Relaxed surfaces of BMn3Ir17Co12 (P3m1)

Miller indices refer to the conventional cell with roughly a = 5.4 Å, c = 17.3 Å. A slab's termination, or an adsorbate's site, needn't be the most stable one. Unless it was free, the lattice is the bulk crystal's, which may come from another functional.

A (0001) slab (2 B, 24 Co, 34 Ir and 6 Mn atoms), relaxed in r2SCAN with the first 53 atoms held:
66
Lattice="5.3722 0 0 -2.6861 4.6525 0 0 0 47.864" pbc="T T F"
Co 0 0 10.52
Co 2.686 0.058 10.522
Co 1.393 2.297 10.522
Co 3.979 2.297 10.522
Ir 0 1.553 12.568
Ir 2.686 1.551 12.616
Ir -1.342 3.876 12.568
Ir 1.342 3.876 12.568
Ir 1.339 0.773 14.849
Ir 4.033 0.773 14.849
Mn 0 3.102 14.783
Ir 2.686 3.106 14.849
Co 0 0 16.902
Co 2.686 0.008 16.928
Co 1.35 2.322 16.928
Co 4.022 2.322 16.928
Ir 1.348 0.779 19.011
Ir 4.024 0.779 19.011
Ir 0 3.102 18.968
Ir 2.686 3.095 19.011
Co 0 0 21.081
Co -1.277 2.364 21.084
Co 1.277 2.364 21.084
Co 0 4.576 21.084
Ir 1.386 0.8 23.098
Ir 3.986 0.8 23.098
Ir 2.686 3.052 23.098
Mn 0 3.102 23.434
B 0 0 24.43
Mn 2.686 1.551 25.436
Ir 0 1.595 25.773
Ir -1.304 3.855 25.773
Ir 1.304 3.855 25.773
Co 0 0 27.79
Co 2.686 0.058 27.792
Co 1.393 2.297 27.792
Co 3.979 2.297 27.792
Ir 0 1.553 29.838
Ir -1.342 3.876 29.838
Ir 1.342 3.876 29.838
Ir 2.686 1.551 29.886
Ir 1.339 0.773 32.119
Ir 4.033 0.773 32.119
Mn 0 3.102 32.054
Ir 2.686 3.106 32.119
Co 0 0 34.172
Co 2.686 0.008 34.198
Co 1.35 2.322 34.198
Co 4.022 2.322 34.198
Ir 0 3.102 36.238
Ir 1.348 0.779 36.281
Ir 4.024 0.779 36.281
Ir 2.686 3.095 36.281
B 0 0 7.328
Mn 2.686 1.551 8.132
Ir 0 1.615 8.494
Ir -1.287 3.845 8.494
Ir 1.287 3.845 8.494
Co 0 0 38.343
Co -1.296 2.353 38.368
Co 1.296 2.353 38.368
Co 0 4.599 38.368
Ir 1.344 0.776 40.344
Ir 4.028 0.776 40.344
Ir 2.686 3.101 40.344
Mn 0 3.102 40.658

A (0001) slab with H2O added as an adsorbate (2 B, 24 Co, 2 H, 34 Ir, 6 Mn and 1 O atoms, net moment 0.1 μB), relaxed in r2SCAN with the first 57 atoms held:
69
Lattice="5.3722 0 0 -2.6861 4.6525 0 0 0 47.864" pbc="T T F"
Mn 0 3.102 5.956
Ir 1.344 0.776 6.27
Ir 4.028 0.776 6.27
Ir 2.686 3.101 6.27
Co -1.296 2.353 8.246
Co 1.296 2.353 8.246
Co 0 4.599 8.246
Co 0 0 8.271
Ir 1.348 0.779 10.333
Ir 4.024 0.779 10.333
Ir 2.686 3.095 10.333
Ir 0 3.102 10.376
Co 0 0 12.442
Co 2.686 0.008 12.416
Co 1.35 2.322 12.416
Co 4.022 2.322 12.416
Ir 1.339 0.773 14.495
Ir 4.033 0.773 14.495
Ir 2.686 3.106 14.495
Mn 0 3.102 14.56
Ir 2.686 1.551 16.728
Ir 0 1.553 16.776
Ir -1.342 3.876 16.776
Ir 1.342 3.876 16.776
Co 0 0 18.824
Co 2.686 0.058 18.822
Co 1.393 2.297 18.822
Co 3.979 2.297 18.822
Ir 0 1.595 20.841
Ir -1.304 3.855 20.841
Ir 1.304 3.855 20.841
Mn 2.686 1.551 21.178
B 0 0 22.184
Mn 0 3.102 23.18
Ir 1.386 0.8 23.516
Ir 3.986 0.8 23.516
Ir 2.686 3.052 23.516
Co 0 0 25.533
Co -1.277 2.364 25.53
Co 1.277 2.364 25.53
Co 0 4.576 25.53
Ir 1.348 0.779 27.603
Ir 4.024 0.779 27.603
Ir 0 3.102 27.646
Ir 2.686 3.095 27.603
Co 0 0 29.712
Co 2.686 0.008 29.686
Co 1.35 2.322 29.686
Co 4.022 2.322 29.686
Ir 1.339 0.773 31.765
Ir 4.033 0.773 31.765
Mn 0 3.102 31.831
Ir 2.686 3.106 31.765
Ir 0 1.553 34.046
Ir 2.686 1.551 33.998
Ir -1.342 3.876 34.046
Ir 1.342 3.876 34.046
Co 0 0.001 36.104
Co 2.686 0.101 36.087
Co 1.428 2.271 36.091
Co 3.944 2.271 36.091
Ir 0 1.611 38.102
Ir -1.284 3.842 38.09
Ir 1.284 3.842 38.09
Mn 2.686 1.571 38.605
B 2.686 4.633 39.265
O 2.686 1.238 40.79
H 1.919 0.651 40.868
H 3.454 0.651 40.868

A (0001) slab with H2O added as an adsorbate (2 B, 24 Co, 2 H, 34 Ir, 6 Mn and 1 O atoms), relaxed in r2SCAN with the first 58 atoms held:
69
Lattice="5.3722 0 0 -2.6861 4.6525 0 0 0 47.864" pbc="T T F"
B 0 0 6.078
Mn 2.686 1.551 6.882
Ir 0 1.615 7.244
Ir -1.287 3.845 7.244
Ir 1.287 3.845 7.244
Co 0 0 9.27
Co 2.686 0.058 9.272
Co 1.393 2.297 9.272
Co 3.979 2.297 9.272
Ir 0 1.553 11.318
Ir -1.342 3.876 11.318
Ir 1.342 3.876 11.318
Ir 2.686 1.551 11.366
Mn 0 3.102 13.533
Ir 1.339 0.773 13.599
Ir 4.033 0.773 13.599
Ir 2.686 3.106 13.599
Co 0 0 15.652
Co 2.686 0.008 15.678
Co 1.35 2.322 15.678
Co 4.022 2.322 15.678
Ir 0 3.102 17.718
Ir 1.348 0.779 17.761
Ir 4.024 0.779 17.761
Ir 2.686 3.095 17.761
Co 0 0 19.831
Co -1.277 2.364 19.834
Co 1.277 2.364 19.834
Co 0 4.576 19.834
Ir 1.386 0.8 21.848
Ir 3.986 0.8 21.848
Ir 2.686 3.052 21.848
Mn 0 3.102 22.184
B 0 0 23.18
Mn 2.686 1.551 24.186
Ir 0 1.595 24.523
Ir -1.304 3.855 24.523
Ir 1.304 3.855 24.523
Co 0 0 26.54
Co 2.686 0.058 26.542
Co 1.393 2.297 26.542
Co 3.979 2.297 26.542
Ir 0 1.553 28.588
Ir 2.686 1.551 28.636
Ir -1.342 3.876 28.588
Ir 1.342 3.876 28.588
Mn 0 3.102 30.804
Ir 1.339 0.773 30.869
Ir 4.033 0.773 30.869
Ir 2.686 3.106 30.869
Co 0 0 32.922
Co 2.686 0.008 32.948
Co 1.35 2.322 32.948
Co 4.022 2.322 32.948
Ir 1.348 0.779 35.031
Ir 4.024 0.779 35.031
Ir 0 3.102 34.988
Ir 2.686 3.095 35.031
Co 0 0.001 37.074
Co -1.282 2.365 37.119
Co 1.282 2.365 37.119
Co 0 4.575 37.117
Ir 1.343 0.775 39.071
Ir 4.03 0.776 39.072
Ir 2.686 3.108 39.082
Mn -0.001 3.123 39.488
H -0.704 2.089 41.728
H 0.824 2.175 41.724
O 0.027 2.726 41.693

A (0001) slab with NH3 added as an adsorbate (2 B, 24 Co, 3 H, 34 Ir, 6 Mn and 1 N atoms), relaxed in r2SCAN with the first 57 atoms held:
70
Lattice="5.3722 0 0 -2.6861 4.6525 0 0 0 47.864" pbc="T T F"
Mn 0 3.102 5.956
Ir 1.344 0.776 6.27
Ir 4.028 0.776 6.27
Ir 2.686 3.101 6.27
Co -1.296 2.353 8.246
Co 1.296 2.353 8.246
Co 0 4.599 8.246
Co 0 0 8.271
Ir 1.348 0.779 10.333
Ir 4.024 0.779 10.333
Ir 2.686 3.095 10.333
Ir 0 3.102 10.376
Co 0 0 12.442
Co 2.686 0.008 12.416
Co 1.35 2.322 12.416
Co 4.022 2.322 12.416
Ir 1.339 0.773 14.495
Ir 4.033 0.773 14.495
Ir 2.686 3.106 14.495
Mn 0 3.102 14.56
Ir 2.686 1.551 16.728
Ir 0 1.553 16.776
Ir -1.342 3.876 16.776
Ir 1.342 3.876 16.776
Co 0 0 18.824
Co 2.686 0.058 18.822
Co 1.393 2.297 18.822
Co 3.979 2.297 18.822
Ir 0 1.595 20.841
Ir -1.304 3.855 20.841
Ir 1.304 3.855 20.841
Mn 2.686 1.551 21.178
B 0 0 22.184
Mn 0 3.102 23.18
Ir 1.386 0.8 23.516
Ir 3.986 0.8 23.516
Ir 2.686 3.052 23.516
Co 0 0 25.533
Co -1.277 2.364 25.53
Co 1.277 2.364 25.53
Co 0 4.576 25.53
Ir 1.348 0.779 27.603
Ir 4.024 0.779 27.603
Ir 0 3.102 27.646
Ir 2.686 3.095 27.603
Co 0 0 29.712
Co 2.686 0.008 29.686
Co 1.35 2.322 29.686
Co 4.022 2.322 29.686
Ir 1.339 0.773 31.765
Ir 4.033 0.773 31.765
Mn 0 3.102 31.831
Ir 2.686 3.106 31.765
Ir 0 1.553 34.046
Ir 2.686 1.551 33.998
Ir -1.342 3.876 34.046
Ir 1.342 3.876 34.046
Co 0 0 36.102
Co 2.687 0.103 36.091
Co 1.433 2.275 36.091
Co 3.94 2.275 36.091
Ir 0.001 1.616 38.094
Ir -1.286 3.845 38.094
Ir 1.286 3.844 38.096
Mn 2.687 1.552 38.578
B 0.001 0 39.271
N 2.686 1.551 40.758
H 2.685 0.593 41.088
H 1.856 2.028 41.088
H 3.514 2.029 41.094

A (0001) slab with NH3 added as an adsorbate (2 B, 24 Co, 3 H, 34 Ir, 6 Mn and 1 N atoms, net moment 0.2 μB), relaxed in r2SCAN with the first 58 atoms held:
70
Lattice="5.3722 0 0 -2.6861 4.6525 0 0 0 47.864" pbc="T T F"
B 0 0 6.078
Mn 2.686 1.551 6.882
Ir 0 1.615 7.244
Ir -1.287 3.845 7.244
Ir 1.287 3.845 7.244
Co 0 0 9.27
Co 2.686 0.058 9.272
Co 1.393 2.297 9.272
Co 3.979 2.297 9.272
Ir 0 1.553 11.318
Ir -1.342 3.876 11.318
Ir 1.342 3.876 11.318
Ir 2.686 1.551 11.366
Mn 0 3.102 13.533
Ir 1.339 0.773 13.599
Ir 4.033 0.773 13.599
Ir 2.686 3.106 13.599
Co 0 0 15.652
Co 2.686 0.008 15.678
Co 1.35 2.322 15.678
Co 4.022 2.322 15.678
Ir 0 3.102 17.718
Ir 1.348 0.779 17.761
Ir 4.024 0.779 17.761
Ir 2.686 3.095 17.761
Co 0 0 19.831
Co -1.277 2.364 19.834
Co 1.277 2.364 19.834
Co 0 4.576 19.834
Ir 1.386 0.8 21.848
Ir 3.986 0.8 21.848
Ir 2.686 3.052 21.848
Mn 0 3.102 22.184
B 0 0 23.18
Mn 2.686 1.551 24.186
Ir 0 1.595 24.523
Ir -1.304 3.855 24.523
Ir 1.304 3.855 24.523
Co 0 0 26.54
Co 2.686 0.058 26.542
Co 1.393 2.297 26.542
Co 3.979 2.297 26.542
Ir 0 1.553 28.588
Ir 2.686 1.551 28.636
Ir -1.342 3.876 28.588
Ir 1.342 3.876 28.588
Mn 0 3.102 30.804
Ir 1.339 0.773 30.869
Ir 4.033 0.773 30.869
Ir 2.686 3.106 30.869
Co 0 0 32.922
Co 2.686 0.008 32.948
Co 1.35 2.322 32.948
Co 4.022 2.322 32.948
Ir 1.348 0.779 35.031
Ir 4.024 0.779 35.031
Ir 0 3.102 34.988
Ir 2.686 3.095 35.031
Co 0 0.001 37.073
Co -1.28 2.363 37.121
Co 1.283 2.362 37.121
Co -0.002 4.582 37.121
Ir 1.34 0.775 39.076
Ir 4.032 0.775 39.075
Ir 2.687 3.105 39.076
Mn 0.001 3.103 39.461
N 0.009 3.108 41.625
H -0.827 2.644 41.962
H 0.832 2.616 41.955
H 0.027 4.067 41.955
